Relaxed structures: InAs/Al0.5625Ga0.4375As0.1875Sb0.8125 on InP(001)

Each layer is strained to the substrate's lattice, and an alloy is one quasirandom cell.

A superlattice of the two layers (Al15As28Ga9In24Sb20), relaxed in r2SCAN:
96
Lattice="8.3226 0 0 0 8.3226 0 0 0 37.5292" pbc="T T T"
In 0 4.227 0.73
In 0.001 8.257 0.726
In 4.157 0.005 0.837
In 4.157 4.153 0.837
As 2.048 4.17 2.358
As 6.271 4.172 2.355
As 2.047 8.313 2.357
As 6.272 8.311 2.353
In 2.052 2.08 3.925
In 6.269 2.08 3.921
In 2.076 6.242 3.945
In 6.245 6.242 3.944
As 4.162 2.08 5.475
As 8.321 2.08 5.529
As 4.16 6.242 5.511
As 8.322 6.242 5.523
In 4.16 0.01 7.074
In 4.16 4.151 7.074
In 8.321 4.163 7.097
In 8.321 8.32 7.097
As 2.086 0.001 8.661
As 6.235 0.001 8.661
As 2.085 4.16 8.661
As 6.235 4.161 8.661
In 2.08 2.081 10.236
In 6.24 2.081 10.236
In 2.082 6.242 10.237
In 6.239 6.242 10.236
As 4.16 2.081 11.809
As 8.322 2.08 11.81
As 4.161 6.243 11.814
As 8.322 6.244 11.816
In 4.161 0.002 13.384
In 8.322 0.005 13.392
In 4.161 4.161 13.384
In 8.322 4.158 13.389
As 2.086 0.01 14.963
As 6.236 0.011 14.965
As 2.084 4.155 14.961
As 6.238 4.154 14.962
In 2.101 2.084 16.548
In 2.085 6.242 16.521
In 6.237 6.242 16.521
In 6.222 2.084 16.553
As 0.003 2.08 18.116
As 0 6.246 18.108
As 4.161 6.245 18.12
As 4.159 2.093 18.178
Al 0 4.163 19.435
Al 0 0.001 19.45
Ga 4.159 4.2 19.522
Al 4.16 8.303 19.491
Sb 2.053 4.179 21.071
Sb 6.268 4.18 21.066
Sb 2.061 8.305 21.076
Sb 6.261 8.303 21.071
Al 2.084 2.082 22.64
Al 6.241 2.082 22.634
Ga 1.996 6.24 22.685
Al 6.355 6.24 22.697
Sb 0.001 2.088 24.228
Sb 4.162 2.08 24.24
As 0.013 6.237 24.167
Sb 4.16 6.243 24.168
Ga 0.005 4.283 25.681
Al 0.004 8.189 25.671
Ga 4.158 4.198 25.768
Ga 4.156 8.286 25.775
Sb 2.062 4.216 27.306
Sb 6.263 4.231 27.293
Sb 2.063 8.268 27.315
Sb 6.261 8.252 27.303
Ga 2.07 2.085 28.795
Al 6.256 2.084 28.783
Ga 2.087 6.239 28.971
Al 6.236 6.238 28.999
Sb 0.006 2.079 30.374
Sb 4.156 2.088 30.377
As 0.004 6.243 30.355
As 4.156 6.234 30.369
Al 0.005 4.279 31.824
Al 0.005 8.204 31.833
Ga 4.153 4.278 31.867
Al 4.152 8.19 31.853
Sb 2.064 4.223 33.446
Sb 6.256 4.225 33.432
Sb 6.252 8.252 33.436
Sb 2.066 8.254 33.452
Al 6.231 2.079 34.941
Al 2.089 2.079 34.957
Ga 1.991 6.237 35.122
Al 6.352 6.238 35.129
Sb 4.163 2.079 36.543
Sb 8.317 2.083 36.517
As 0.008 6.24 36.578
Sb 4.161 6.24 36.584
